Relaxed point defects in Y4TeO5 (P-3m1)

Each is one defect in a periodic cell, named by the atoms that it adds and removes. Nearby atoms may have rearranged, and its site needn't be the most stable one. Unless it was free, the lattice is the bulk crystal's, which may come from another functional.

One O vacancy (O34Te7Y28, charge +2), loosely relaxed in r2SCAN:
69
Lattice="-7.5751 -6.5602 0 -9.4689 3.2801 0 0 0 -12.9449" pbc="T T T"
O -13.312 -3.29 -12.932
O -7.546 -0.036 -12.927
O -3.767 0.045 -12.922
O -11.369 0.007 -12.846
Y -7.574 -4.374 -11.626
Y -11.382 -4.449 -11.499
Y -13.16 -1.16 -11.534
Y -2.001 -1.146 -11.535
Y -9.459 -0.97 -11.533
Y -5.734 -1.043 -11.497
Y -7.509 2.212 -11.497
O -11.259 -2.259 -11.081
O -3.9 -2.24 -11.067
O -9.46 1.215 -11.066
O -9.472 -5.495 -11.027
O -15.123 -2.173 -11.026
O -7.599 -2.168 -11.03
O -5.685 1.093 -10.949
O -11.364 -4.393 -9.255
O -7.575 -4.375 -9.282
O -13.191 -1.123 -9.297
O -5.699 -1.086 -9.253
O -1.95 -1.132 -9.296
O -9.477 -1.031 -9.297
O -7.563 2.197 -9.252
Y -9.458 -5.479 -8.721
Y -15.147 -2.17 -8.721
Y -11.332 -2.201 -8.7
Y -7.595 -2.198 -8.722
Y -3.813 -2.213 -8.7
Y -9.479 1.12 -8.701
Y -5.687 1.092 -8.621
Te -9.507 -3.268 -6.501
Te -5.652 -3.259 -6.503
Te -11.361 -0.001 -6.451
Te -9.469 3.241 -6.506
Te -13.257 -3.277 -6.436
Te -7.586 -0.006 -6.436
Te -3.775 -0.006 -6.436
Y -7.574 -4.37 -4.499
Y -11.342 -4.376 -4.22
Y -13.267 -1.101 -4.217
Y -9.457 -1.1 -4.213
Y -5.687 -1.108 -4.222
Y -1.894 -1.082 -4.215
Y -7.578 2.204 -4.224
O -11.339 -2.192 -3.661
O -3.803 -2.211 -3.663
O -9.477 1.114 -3.661
O -5.68 1.091 -3.674
O -9.323 -5.393 -3.551
O -15.289 -2.101 -3.551
O -7.582 -2.344 -3.549
O -11.402 -4.366 -1.934
O -13.184 -1.123 -1.921
O -5.652 -1.066 -1.935
O -1.953 -1.144 -1.923
O -9.485 -1.021 -1.912
O -7.564 2.146 -1.941
Y -11.308 -2.2 -1.412
Y -3.824 -2.236 -1.412
Y -5.682 1.092 -1.405
Y -9.491 1.151 -1.411
Y -9.598 -5.54 -1.299
Y -15.021 -2.266 -1.298
Y -7.57 -2.04 -1.295
O -7.571 -6.256 -0.274
O -9.172 -3.457 -0.291
O -5.953 -3.444 -0.281

One O vacancy (O34Te7Y28, charge +1, atomic moments summing to 0.5 μB), relaxed in r2SCAN:
69
Lattice="-7.5751 -6.5602 0 -9.4689 3.2801 0 0 0 -12.9449" pbc="T T T"
O -13.314 -3.272 -12.935
O -7.556 -0.053 -12.93
O -11.366 0.007 -12.899
O -3.753 0.04 -12.929
Y -7.575 -4.376 -11.578
Y -13.202 -1.143 -11.55
Y -11.359 -4.435 -11.528
Y -5.733 -1.066 -11.527
Y -1.964 -1.117 -11.55
Y -9.451 -1.02 -11.55
Y -7.531 2.22 -11.528
O -11.297 -2.235 -11.063
O -3.862 -2.219 -11.055
O -9.461 1.168 -11.052
O -9.47 -5.49 -10.989
O -15.129 -2.176 -10.989
O -7.593 -2.176 -10.992
O -5.683 1.095 -10.981
O -11.364 -4.384 -9.267
O -7.575 -4.375 -9.26
O -13.212 -1.111 -9.294
O -9.477 -1.052 -9.294
O -5.691 -1.087 -9.266
O -1.93 -1.125 -9.292
O -7.567 2.19 -9.266
Y -9.465 -5.479 -8.707
Y -15.146 -2.18 -8.706
Y -11.344 -2.195 -8.712
Y -7.588 -2.191 -8.708
Y -3.804 -2.204 -8.712
Y -9.476 1.109 -8.71
Y -5.684 1.092 -8.662
Te -13.252 -3.272 -6.456
Te -9.483 -3.269 -6.485
Te -5.67 -3.272 -6.485
Te -11.362 -0.004 -6.469
Te -7.584 -0.006 -6.453
Te -3.786 -0.009 -6.454
Te -9.466 3.259 -6.488
Y -7.574 -4.374 -4.37
Y -11.354 -4.374 -4.23
Y -13.259 -1.093 -4.232
Y -9.465 -1.098 -4.228
Y -5.684 -1.099 -4.229
Y -1.89 -1.089 -4.232
Y -7.577 2.194 -4.231
O -11.355 -2.188 -3.663
O -3.791 -2.194 -3.666
O -9.472 1.097 -3.665
O -5.681 1.092 -3.668
O -9.411 -5.435 -3.62
O -7.578 -2.255 -3.617
O -15.205 -2.152 -3.62
O -11.386 -4.364 -1.933
O -13.224 -1.101 -1.93
O -9.48 -1.066 -1.925
O -5.66 -1.082 -1.933
O -1.914 -1.118 -1.933
O -7.575 2.16 -1.937
Y -9.514 -5.489 -1.354
Y -15.107 -2.218 -1.353
Y -11.344 -2.188 -1.405
Y -3.795 -2.206 -1.406
Y -7.569 -2.14 -1.351
Y -9.48 1.11 -1.407
Y -5.683 1.091 -1.398
O -7.566 -6.355 -0.136
O -9.277 -3.405 -0.149
O -5.871 -3.388 -0.147

One Te vacancy (O35Te6Y28, charge +2), relaxed in r2SCAN:
69
Lattice="-7.5751 -6.5602 0 -9.4689 3.2801 0 0 0 -12.9449" pbc="T T T"
Y -7.566 -4.381 -11.572
Y -11.417 -4.347 -11.574
Y -9.466 -1.151 -11.574
Y -13.212 -1.053 -11.573
Y -1.895 -1.08 -11.572
Y -7.589 2.184 -11.571
Y -5.683 -1.089 -11.537
O -9.491 -5.441 -11.045
O -15.119 -2.179 -11.044
O -11.366 -2.183 -10.964
O -7.557 -2.228 -10.972
O -3.763 -2.144 -10.968
O -9.481 1.063 -11.046
O -5.729 1.103 -10.969
O -7.575 -4.452 -9.252
O -11.394 -4.368 -9.278
O -13.242 -1.064 -9.276
O -9.455 -1.123 -9.278
O -1.831 -1.051 -9.251
O -5.686 -1.091 -9.243
O -7.649 2.223 -9.248
Y -9.531 -5.435 -8.801
Y -15.095 -2.154 -8.8
Y -9.474 1.026 -8.804
Y -11.366 -2.186 -8.706
Y -7.567 -2.209 -8.71
Y -3.78 -2.165 -8.706
Y -5.707 1.096 -8.707
Te -9.426 -3.369 -6.482
Te -5.748 -3.358 -6.472
Te -13.348 -3.268 -6.481
Te -3.699 -0.004 -6.474
Te -11.304 0.092 -6.483
Te -7.616 0.093 -6.476
Y -11.339 -4.37 -4.252
Y -13.267 -1.105 -4.253
Y -9.479 -1.064 -4.248
Y -5.681 -1.087 -4.247
Y -1.953 -1.12 -4.154
Y -7.515 2.163 -4.154
Y -7.574 -4.3 -4.149
O -9.398 -5.498 -3.707
O -15.217 -2.22 -3.706
O -11.361 -2.182 -3.718
O -7.589 -2.151 -3.675
O -3.806 -2.206 -3.678
O -5.652 1.094 -3.677
O -9.47 1.18 -3.705
O -11.318 -4.376 -1.993
O -13.285 -1.127 -1.994
O -5.681 -1.09 -1.982
O -9.489 -1.044 -1.988
O -7.57 -4.337 -1.906
O -1.926 -1.097 -1.91
O -7.552 2.171 -1.911
Y -9.464 -5.46 -1.384
Y -15.15 -2.189 -1.384
Y -11.365 -2.184 -1.42
Y -3.832 -2.223 -1.382
Y -7.587 -2.124 -1.381
Y -9.475 1.107 -1.384
Y -5.627 1.079 -1.381
O -13.196 -3.305 -0.014
O -9.482 -3.207 -0.009
O -5.622 -3.249 -0.001
O -7.577 -0.058 -0.002
O -11.425 -0.036 -0.009
O -3.84 0.042 -0.002
O 0.001 0 -0.003

One Te vacancy (O35Te6Y28, charge -2, atomic moments summing to 1.3 μB), loosely relaxed in r2SCAN:
69
Lattice="-7.5751 -6.5602 0 -9.4689 3.2801 0 0 0 -12.9449" pbc="T T T"
O -7.575 -6.558 -12.941
O -9.487 -3.337 -12.942
O -13.286 -3.235 -12.928
O -11.303 0.019 -12.935
Y -5.683 -1.086 -11.571
Y -11.327 -4.367 -11.544
Y -7.589 -4.374 -11.541
Y -13.275 -1.121 -11.545
Y -1.881 -1.099 -11.536
Y -9.483 -1.047 -11.543
Y -7.569 2.206 -11.535
O -9.477 -5.482 -10.995
O -15.164 -2.17 -10.997
O -11.357 -2.179 -11.014
O -3.821 -2.214 -11.044
O -7.592 -2.136 -11.04
O -9.453 1.11 -10.986
O -5.633 1.087 -11.034
O -11.323 -4.355 -9.278
O -7.584 -4.232 -9.285
O -2 -1.168 -9.274
O -13.26 -1.125 -9.285
O -9.493 -1.053 -9.281
O -5.684 -1.091 -9.294
O -7.446 2.139 -9.275
Y -9.342 -5.543 -8.697
Y -15.295 -2.254 -8.699
Y -11.362 -2.175 -8.705
Y -3.838 -2.247 -8.715
Y -7.612 -2.112 -8.718
Y -5.603 1.09 -8.71
Y -9.465 1.264 -8.687
Te -9.477 -3.359 -6.483
Te -5.732 -3.338 -6.481
Te -13.356 -3.233 -6.48
Te -3.691 -0.045 -6.478
Te -11.315 0.077 -6.477
Te -7.57 0.085 -6.474
Y -7.582 -4.537 -4.268
Y -1.751 -1.017 -4.256
Y -7.705 2.27 -4.257
Y -11.446 -4.363 -4.247
Y -9.434 -1.161 -4.238
Y -5.685 -1.097 -4.249
Y -13.208 -1.023 -4.242
O -9.603 -5.411 -3.68
O -11.363 -2.182 -3.664
O -7.552 -2.222 -3.674
O -15.046 -2.104 -3.681
O -3.786 -2.145 -3.67
O -9.463 0.958 -3.67
O -5.726 1.082 -3.677
O -7.595 -4.389 -1.967
O -1.877 -1.1 -1.956
O -7.574 2.213 -1.959
O -11.417 -4.358 -1.925
O -13.224 -1.055 -1.917
O -9.453 -1.14 -1.919
O -5.69 -1.094 -1.938
Y -9.487 -5.476 -1.42
Y -15.159 -2.169 -1.419
Y -11.364 -2.185 -1.386
Y -7.563 -2.231 -1.413
Y -3.769 -2.15 -1.411
Y -9.456 1.094 -1.414
Y -5.722 1.096 -1.412
O -5.74 -3.299 -0.025
O -3.76 -0.03 -0.032
O -7.567 0.063 -0.017

One Te vacancy (O35Te6Y28, charge +1, atomic moments summing to 0.4 μB), loosely relaxed in r2SCAN:
69
Lattice="-7.5751 -6.5602 0 -9.4689 3.2801 0 0 0 -12.9449" pbc="T T T"
Y -11.392 -4.358 -11.558
Y -7.573 -4.376 -11.56
Y -13.234 -1.069 -11.559
Y -9.467 -1.12 -11.56
Y -1.893 -1.086 -11.559
Y -7.58 2.189 -11.559
Y -5.683 -1.088 -11.547
O -9.477 -5.456 -11.02
O -15.14 -2.182 -11.022
O -11.365 -2.182 -10.969
O -7.569 -2.206 -10.984
O -3.775 -2.162 -10.982
O -9.473 1.086 -11.02
O -5.705 1.101 -10.979
O -11.365 -4.374 -9.267
O -7.576 -4.405 -9.266
O -13.262 -1.084 -9.268
O -9.464 -1.09 -9.27
O -5.686 -1.09 -9.257
O -1.863 -1.076 -9.263
O -7.606 2.207 -9.262
Y -9.482 -5.461 -8.742
Y -15.143 -2.178 -8.744
Y -11.366 -2.182 -8.703
Y -7.578 -2.189 -8.713
Y -3.79 -2.18 -8.708
Y -9.469 1.084 -8.743
Y -5.686 1.097 -8.706
Te -9.453 -3.336 -6.481
Te -5.729 -3.338 -6.477
Te -13.333 -3.244 -6.479
Te -3.713 -0.026 -6.478
Te -11.316 0.064 -6.479
Te -7.595 0.062 -6.476
Y -11.361 -4.369 -4.252
Y -5.681 -1.09 -4.251
Y -7.579 -4.357 -4.211
Y -13.257 -1.092 -4.25
Y -9.469 -1.083 -4.244
Y -1.904 -1.096 -4.211
Y -7.564 2.189 -4.212
O -9.442 -5.481 -3.694
O -15.185 -2.197 -3.693
O -11.361 -2.181 -3.702
O -7.582 -2.183 -3.684
O -3.786 -2.188 -3.686
O -9.469 1.134 -3.69
O -5.681 1.101 -3.688
O -11.342 -4.373 -1.981
O -13.273 -1.109 -1.978
O -9.478 -1.066 -1.975
O -5.682 -1.09 -1.981
O -7.577 -4.359 -1.933
O -1.906 -1.093 -1.931
O -7.567 2.185 -1.935
Y -9.471 -5.464 -1.396
Y -15.153 -2.184 -1.396
Y -11.364 -2.184 -1.409
Y -7.583 -2.152 -1.395
Y -3.812 -2.206 -1.397
Y -9.47 1.102 -1.395
Y -5.652 1.088 -1.397
O -7.575 -6.559 -0.004
O -13.209 -3.297 -0.006
O -5.642 -3.254 -0.008
O -9.482 -3.226 -0.004
O -11.406 -0.027 -0.003
O -7.573 -0.042 -0.007
O -3.831 0.031 -0.007

One Te vacancy (O35Te6Y28, charge -1, atomic moments summing to 0.7 μB), loosely relaxed in r2SCAN:
69
Lattice="-7.5751 -6.5602 0 -9.4689 3.2801 0 0 0 -12.9449" pbc="T T T"
O -7.575 -6.558 -12.941
O -13.299 -3.238 -12.934
O -11.307 0.026 -12.942
Y -7.588 -4.361 -11.553
Y -5.683 -1.088 -11.57
Y -1.894 -1.104 -11.55
Y -7.557 2.198 -11.55
Y -11.323 -4.37 -11.541
Y -13.282 -1.123 -11.541
Y -9.485 -1.044 -11.541
O -9.458 -5.489 -10.986
O -15.181 -2.182 -10.988
O -11.36 -2.179 -11.017
O -3.822 -2.216 -11.041
O -7.594 -2.136 -11.039
O -9.455 1.127 -10.982
O -5.631 1.086 -11.035
O -11.328 -4.358 -9.278
O -7.58 -4.256 -9.292
O -1.982 -1.156 -9.286
O -13.262 -1.12 -9.282
O -9.491 -1.058 -9.28
O -5.685 -1.09 -9.292
O -7.467 2.149 -9.288
Y -9.369 -5.53 -8.705
Y -15.269 -2.24 -8.708
Y -11.363 -2.177 -8.708
Y -3.828 -2.235 -8.718
Y -7.608 -2.127 -8.724
Y -5.62 1.092 -8.716
Y -9.466 1.23 -8.699
Te -9.471 -3.358 -6.48
Te -5.735 -3.344 -6.479
Te -13.351 -3.244 -6.475
Te -3.7 -0.031 -6.478
Te -11.315 0.068 -6.475
Te -7.568 0.087 -6.475
Y -7.583 -4.485 -4.253
Y -11.421 -4.366 -4.241
Y -9.441 -1.14 -4.233
Y -5.683 -1.095 -4.248
Y -13.224 -1.042 -4.239
Y -1.794 -1.042 -4.244
Y -7.663 2.25 -4.247
O -9.564 -5.431 -3.667
O -11.362 -2.182 -3.666
O -7.556 -2.216 -3.675
O -3.781 -2.15 -3.674
O -15.081 -2.124 -3.669
O -9.464 1.001 -3.662
O -5.72 1.087 -3.678
O -7.594 -4.405 -1.974
O -1.861 -1.088 -1.966
O -7.592 2.219 -1.97
O -11.414 -4.36 -1.929
O -13.228 -1.056 -1.925
O -9.452 -1.135 -1.926
O -5.686 -1.094 -1.939
Y -9.497 -5.469 -1.401
Y -15.148 -2.163 -1.4
Y -11.364 -2.184 -1.387
Y -7.563 -2.231 -1.411
Y -3.761 -2.15 -1.41
Y -9.456 1.083 -1.397
Y -5.725 1.1 -1.41
O -9.483 -3.337 0.001
O -5.741 -3.306 -0.024
O -3.746 -0.029 -0.031
O -7.57 0.066 -0.02

One Y vacancy (O35Te7Y27, charge -3), loosely relaxed in r2SCAN:
69
Lattice="-7.5751 -6.5602 0 -9.4689 3.2801 0 0 0 -12.9449" pbc="T T T"
O -9.78 -3.126 -12.867
O -5.403 -3.084 -12.864
O -11.361 0 -12.869
O -9.436 2.932 -12.873
Y -7.574 -4.371 -11.697
Y -11.357 -4.328 -11.584
Y -5.646 -1.122 -11.581
Y -7.616 2.169 -11.583
Y -9.538 -1.144 -11.546
Y -1.812 -1.126 -11.547
Y -13.269 -1.007 -11.548
O -9.437 -5.452 -11.097
O -15.178 -2.166 -11.094
O -7.58 -2.219 -11.09
O -5.681 1.091 -11.07
O -11.449 -2.172 -10.921
O -3.731 -2.12 -10.921
O -9.438 1.016 -10.918
O -11.356 -4.403 -9.316
O -7.576 -4.374 -9.333
O -13.304 -1.066 -9.276
O -9.471 -1.146 -9.273
O -5.709 -1.088 -9.313
O -1.847 -1.067 -9.275
O -7.554 2.207 -9.315
Y -5.685 1.089 -8.76
Y -9.442 -5.458 -8.719
Y -15.179 -2.17 -8.719
Y -11.377 -2.203 -8.674
Y -7.584 -2.222 -8.716
Y -3.796 -2.175 -8.673
Y -9.456 1.088 -8.67
Te -7.553 -6.52 -6.502
Te -13.273 -3.288 -6.519
Te -9.438 -3.293 -6.506
Te -5.711 -3.296 -6.505
Te -11.369 -0.009 -6.496
Te -7.56 -0.001 -6.519
Te -3.803 0.01 -6.517
Y -11.324 -4.374 -4.263
Y -13.305 -1.086 -4.254
Y -9.448 -1.14 -4.258
Y -5.701 -1.123 -4.263
Y -1.863 -1.054 -4.256
Y -7.591 2.219 -4.265
O -11.39 -2.183 -3.707
O -3.777 -2.168 -3.704
O -9.46 1.069 -3.71
O -5.68 1.092 -3.713
O -9.656 -5.572 -3.594
O -14.964 -2.299 -3.592
O -7.572 -1.974 -3.594
O -11.401 -4.346 -1.953
O -5.64 -1.074 -1.951
O -7.577 2.134 -1.958
O -9.529 -1.115 -1.949
O -1.849 -1.138 -1.944
O -13.246 -1.033 -1.94
Y -9.54 -5.512 -1.441
Y -15.08 -2.234 -1.439
Y -11.398 -2.188 -1.406
Y -3.773 -2.156 -1.404
Y -7.577 -2.106 -1.44
Y -9.45 1.061 -1.407
Y -5.679 1.093 -1.436
O -7.577 -4.377 -1.156
O -13.293 -3.258 -0.07
O -7.587 -0.045 -0.07
O -3.748 0.017 -0.072

One interstitial O atom (O36Te7Y28, charge -2), relaxed in r2SCAN:
71
Lattice="-7.5751 -6.5602 0 -9.4689 3.2801 0 0 0 -12.9449" pbc="T T T"
O -7.576 -6.556 -12.89
Y -11.464 -4.324 -11.567
Y -9.461 -1.207 -11.568
Y -5.683 -1.094 -11.581
Y -13.163 -1.033 -11.567
Y -7.58 -4.52 -11.432
Y -1.767 -1.023 -11.432
Y -7.698 2.264 -11.433
O -9.616 -5.396 -11.105
O -15.016 -2.096 -11.103
O -9.457 0.933 -11.111
O -7.56 -2.228 -11.039
O -3.76 -2.154 -11.045
O -5.724 1.099 -11.042
O -11.362 -2.187 -10.939
O -0.001 -0.001 -9.968
O -11.334 -4.376 -9.264
O -13.273 -1.121 -9.264
O -9.482 -1.066 -9.265
O -5.681 -1.096 -9.29
O -7.584 -4.172 -9.202
O -2.067 -1.202 -9.205
O -7.397 2.089 -9.205
Y -9.348 -5.539 -8.784
Y -15.275 -2.261 -8.784
Y -9.471 1.233 -8.786
Y -3.863 -2.262 -8.698
Y -11.364 -2.19 -8.681
Y -7.602 -2.09 -8.696
Y -5.585 1.061 -8.697
Te -13.281 -3.271 -6.462
Te -9.466 -3.305 -6.461
Te -5.712 -3.306 -6.452
Te -11.341 0.015 -6.463
Te -7.582 0.041 -6.45
Te -3.748 -0.014 -6.451
Te -7.575 -6.559 -6.41
Y -11.37 -4.373 -4.252
Y -13.252 -1.082 -4.252
Y -9.459 -1.098 -4.252
Y -5.678 -1.09 -4.264
Y -7.58 -4.376 -4.207
Y -1.884 -1.094 -4.205
Y -7.575 2.197 -4.204
O -11.363 -2.186 -3.699
O -7.571 -2.205 -3.677
O -3.771 -2.175 -3.676
O -5.699 1.102 -3.676
O -9.47 -5.474 -3.646
O -15.156 -2.183 -3.646
O -9.463 1.096 -3.645
O -11.37 -4.386 -1.996
O -13.267 -1.082 -1.997
O -9.454 -1.095 -1.997
O -5.681 -1.095 -2.026
O -7.584 -4.392 -1.907
O -1.875 -1.092 -1.901
O -7.588 2.2 -1.901
Y -9.509 -5.452 -1.36
Y -15.12 -2.159 -1.359
Y -11.363 -2.186 -1.411
Y -7.554 -2.175 -1.383
Y -3.809 -2.177 -1.383
Y -9.463 1.048 -1.358
Y -5.679 1.067 -1.382
O -13.155 -3.223 -0.055
O -9.57 -3.222 -0.057
O -5.603 -3.196 -0.093
O -11.363 -0.123 -0.061
O -7.541 -0.121 -0.091
O -3.906 0.028 -0.091

One interstitial Te atom (O35Te8Y28, charge -2), loosely relaxed in r2SCAN:
71
Lattice="-7.5751 -6.5602 0 -9.4689 3.2801 0 0 0 -12.9449" pbc="T T T"
O -9.368 -3.057 -12.825
Y -11.377 -4.431 -11.58
Y -9.836 -1.23 -11.571
Y -1.724 -0.897 -11.572
Y -7.663 -3.863 -11.427
Te -15.371 -2.906 -11.383
Y -5.356 -1.395 -11.44
Y -13.163 -0.993 -11.438
Y -7.544 0.879 -11.353
O -9.389 -5.316 -11.042
O -3.419 -2.175 -10.972
O -7.627 -1.548 -11.031
O -5.431 0.808 -11.048
O -9.698 0.871 -11.007
O -11.506 -2.327 -10.867
O -5.697 -3.331 -10.225
O -11.338 -4.432 -9.238
O -7.844 -4.094 -9.2
O -9.569 -1.195 -9.206
O -1.851 -0.999 -9.224
O -7.577 1.328 -9.235
O -13.087 -1.093 -9.149
O -5.486 -1.006 -9.131
Y -9.463 -5.436 -8.7
Y -3.722 -2.195 -8.703
Y -7.484 -1.969 -8.739
Y -15.204 -1.691 -8.69
Y -9.583 0.991 -8.667
Y -11.356 -2.298 -8.609
Y -5.579 1.062 -8.601
Te -16.998 -3.258 -6.601
Te -13.338 -3.255 -6.536
Te -11.387 -0.067 -6.453
Te -9.429 -3.273 -6.431
Te -5.713 -3.171 -6.434
Te -7.597 -0.007 -6.402
Te -3.745 -0.012 -6.445
Y -1.899 -1.18 -4.362
Y -11.33 -4.394 -4.315
Y -7.608 -4.367 -4.258
Y -13.319 -1.128 -4.276
Y -9.485 -1.122 -4.263
Y -5.693 -1.057 -4.255
Y -7.573 2.206 -4.309
O -9.404 -5.588 -3.793
O -3.868 -2.265 -3.774
O -15.231 -2.172 -3.754
O -11.444 -2.213 -3.755
O -9.423 1.091 -3.777
O -7.568 -2.19 -3.684
O -5.68 1.15 -3.742
O -1.987 -1.317 -2.198
O -11.228 -4.464 -2.128
O -9.532 -1.134 -2.06
O -7.55 2.264 -2.055
O -13.383 -1.167 -1.991
O -5.63 -1.043 -2.044
O -7.643 -4.375 -1.95
Y -9.482 -5.708 -1.534
Y -11.428 -2.255 -1.478
Y -3.835 -2.231 -1.485
Y -9.435 1.089 -1.525
Y -5.656 1.159 -1.468
Y -15.275 -2.189 -1.444
Y -7.579 -2.092 -1.432
O -0.419 -0.316 -0.387
O -7.616 0.037 -0.423
O -12.752 -3.539 -0.201
O -5.754 -3.051 -0.072
O -3.589 -0.159 -0.085
O -11.497 -0.363 -0.028

One interstitial Y atom (O35Te7Y29, charge +3), loosely relaxed in r2SCAN:
71
Lattice="-7.5751 -6.5602 0 -9.4689 3.2801 0 0 0 -12.9449" pbc="T T T"
O -12.978 -3.471 -12.805
O -9.453 -2.948 -12.795
O -11.646 -0.14 -12.795
Y -7.621 -3.841 -11.828
Y -2.32 -1.391 -11.814
Y -7.101 1.96 -11.823
O -15.233 -2.227 -11.587
O -9.386 -5.511 -11.544
Y -11.262 -4.3 -11.485
Y -13.244 -1.216 -11.486
Y -5.679 -1.092 -11.51
Y -9.586 -1.039 -11.481
O -9.458 1.187 -11.511
Y -7.567 -6.55 -10.895
O -3.914 -2.335 -10.834
O -11.366 -2.186 -10.827
O -7.639 -1.997 -10.831
O -5.488 1.057 -10.834
O -7.564 -4.6 -9.477
O -1.699 -0.972 -9.471
O -7.763 2.317 -9.475
O -11.228 -4.398 -9.212
O -13.351 -1.197 -9.214
O -5.679 -1.091 -9.157
O -9.515 -0.97 -9.21
Y -11.368 -2.19 -8.602
Y -3.829 -2.229 -8.627
Y -7.59 -2.133 -8.627
Y -5.632 1.079 -8.63
Y -9.473 -5.447 -8.47
Y -15.132 -2.191 -8.451
Y -9.481 1.079 -8.485
Te -7.578 0.026 -6.451
Te -13.226 -3.333 -6.416
Te -5.715 -3.294 -6.448
Te -9.443 -3.246 -6.418
Te -11.422 0.008 -6.42
Te -3.756 -0.022 -6.449
Te -9.477 3.268 -6.359
Y -5.68 -1.092 -4.314
Y -11.29 -4.373 -4.177
Y -13.296 -1.16 -4.172
Y -1.9 -1.132 -4.156
Y -9.505 -1.032 -4.179
Y -7.537 2.204 -4.154
Y -7.605 -4.351 -4.15
O -3.806 -2.273 -3.702
O -7.637 -2.137 -3.701
O -5.606 1.12 -3.703
O -9.427 -5.534 -3.611
O -15.233 -2.192 -3.606
O -11.366 -2.188 -3.614
O -9.432 1.16 -3.614
O -5.681 -1.092 -2.136
O -11.231 -4.399 -1.866
O -13.344 -1.195 -1.851
O -9.514 -0.975 -1.866
O -7.635 -4.259 -1.818
O -1.97 -1.209 -1.843
O -7.447 2.175 -1.83
Y -3.942 -2.271 -1.465
Y -7.572 -2.009 -1.467
Y -5.528 1.005 -1.468
Y -9.403 -5.573 -1.324
Y -15.271 -2.207 -1.315
Y -11.361 -2.191 -1.347
Y -9.425 1.196 -1.332
O -9.485 3.258 -0.26
O -5.873 -2.968 0.001
O -3.943 -0.313 -0.002
O -7.22 0.015 -0.001

One interstitial Y atom (O35Te7Y29, charge +2, atomic moments summing to 0.6 μB), loosely relaxed in r2SCAN:
71
Lattice="-7.5751 -6.5602 0 -9.4689 3.2801 0 0 0 -12.9449" pbc="T T T"
O -12.88 -3.595 -12.878
O -5.873 -3.023 -12.931
O -9.549 -3.109 -12.785
O -11.62 -0.045 -12.829
Y -7.068 1.909 -11.924
Y -7.739 -3.902 -11.764
O -15.179 -2.332 -11.774
Y -2.238 -1.271 -11.773
O -9.349 1.183 -11.616
Y -13.277 -1.143 -11.505
Y -5.674 -1.122 -11.505
Y -9.608 -1.046 -11.481
Y -11.257 -4.311 -11.422
O -9.403 -5.506 -11.015
O -3.877 -2.285 -10.873
O -11.428 -2.144 -10.88
O -7.647 -1.974 -10.916
O -5.511 1.008 -10.852
Y -16.912 -3.291 -10.773
O -7.321 -4.624 -9.486
O -1.658 -1.093 -9.437
O -7.736 2.305 -9.413
O -11.424 -4.398 -9.153
O -13.351 -1.163 -9.235
O -5.693 -1.14 -9.174
O -9.522 -0.906 -9.243
Y -7.648 -2.202 -8.686
Y -3.796 -2.206 -8.652
Y -9.498 -5.34 -8.645
Y -11.328 -2.202 -8.642
Y -5.715 1.052 -8.648
Y -9.483 1.074 -8.391
Y -15.06 -2.179 -8.345
Te -3.741 -0.003 -6.492
Te -7.616 -6.534 -6.377
Te -13.206 -3.34 -6.378
Te -9.439 -3.238 -6.431
Te -5.705 -3.235 -6.428
Te -11.426 -0.036 -6.412
Te -7.577 -0.003 -6.416
Y -5.656 -1.079 -4.315
Y -11.301 -4.364 -4.246
Y -7.598 -4.33 -4.172
Y -13.309 -1.17 -4.165
Y -1.9 -1.146 -4.224
Y -9.495 -1.038 -4.159
Y -7.576 2.21 -4.145
O -9.428 -5.532 -3.682
O -3.793 -2.294 -3.71
O -7.607 -2.109 -3.683
O -5.664 1.136 -3.699
O -15.242 -2.199 -3.587
O -11.367 -2.161 -3.611
O -9.435 1.14 -3.597
O -5.607 -1.098 -2.126
O -11.257 -4.383 -2.006
O -1.969 -1.193 -1.954
O -7.662 -4.249 -1.859
O -13.36 -1.209 -1.81
O -9.495 -0.996 -1.795
O -7.539 2.21 -1.678
Y -3.875 -2.275 -1.468
Y -7.507 -1.998 -1.451
Y -5.505 1.023 -1.485
Y -9.476 -5.551 -1.438
Y -11.373 -2.244 -1.341
Y -15.327 -2.142 -1.266
Y -9.519 1.189 -1.296
O -7.111 -0.048 -0.056
O -0.336 0.088 -0.113
O -3.803 -0.179 -0.029

O in place of one Y atom (O36Te7Y27, charge -1), loosely relaxed in r2SCAN:
70
Lattice="-7.5751 -6.5602 0 -9.4689 3.2801 0 0 0 -12.9449" pbc="T T T"
O -9.419 2.913 -12.861
O -9.736 -3.174 -12.834
O -5.437 -3.082 -12.829
O -11.314 0.009 -12.823
Y -7.584 -4.357 -11.686
Y -11.373 -4.378 -11.579
Y -1.78 -1.16 -11.553
Y -9.53 -1.144 -11.557
Y -5.648 -1.113 -11.576
Y -13.286 -0.996 -11.57
Y -7.587 2.14 -11.563
O -9.431 -5.487 -11.085
O -15.178 -2.175 -11.082
O -7.588 -2.211 -11.087
O -11.466 -2.183 -10.967
O -5.675 1.071 -10.979
O -3.719 -2.125 -10.927
O -9.416 1.005 -10.876
O -11.34 -4.392 -9.299
O -7.574 -4.366 -9.288
O -13.303 -1.062 -9.28
O -9.492 -1.147 -9.254
O -5.704 -1.114 -9.275
O -1.839 -1.087 -9.256
O -7.554 2.202 -9.261
Y -9.451 -5.485 -8.772
Y -15.161 -2.194 -8.787
Y -11.391 -2.178 -8.768
Y -7.583 -2.183 -8.766
Y -3.783 -2.15 -8.733
Y -9.455 1.091 -8.67
Y -5.674 1.078 -8.724
O -7.599 -2.91 -6.627
Te -7.528 -6.389 -6.456
Te -13.066 -3.295 -6.462
Te -11.536 -0.014 -6.456
Te -7.626 0.043 -6.466
Te -3.809 -0.027 -6.484
Te -5.587 -3.454 -6.431
Te -9.583 -3.42 -6.445
Y -5.715 -1.154 -4.201
Y -9.46 -1.148 -4.165
Y -1.881 -1.079 -4.183
Y -7.588 2.193 -4.195
Y -11.35 -4.458 -4.096
Y -13.252 -1.148 -4.064
O -9.484 1.05 -3.682
O -5.697 1.051 -3.664
O -11.361 -2.236 -3.611
O -3.786 -2.212 -3.644
O -7.593 -2.043 -3.587
O -9.63 -5.593 -3.533
O -14.945 -2.324 -3.534
O -11.399 -4.394 -1.863
O -1.87 -1.156 -1.889
O -9.506 -1.136 -1.883
O -5.662 -1.114 -1.938
O -7.601 2.098 -1.949
O -13.231 -1.086 -1.799
Y -9.516 -5.537 -1.375
Y -15.108 -2.299 -1.371
Y -7.564 -2.163 -1.409
Y -3.796 -2.162 -1.353
Y -9.461 1.046 -1.368
Y -5.714 1.053 -1.371
Y -11.36 -2.234 -1.32
O -7.565 -4.412 -1.128
O -13.332 -3.38 -0.025
O -7.543 -0.025 -0.023
O -3.811 -0.014 -0.024
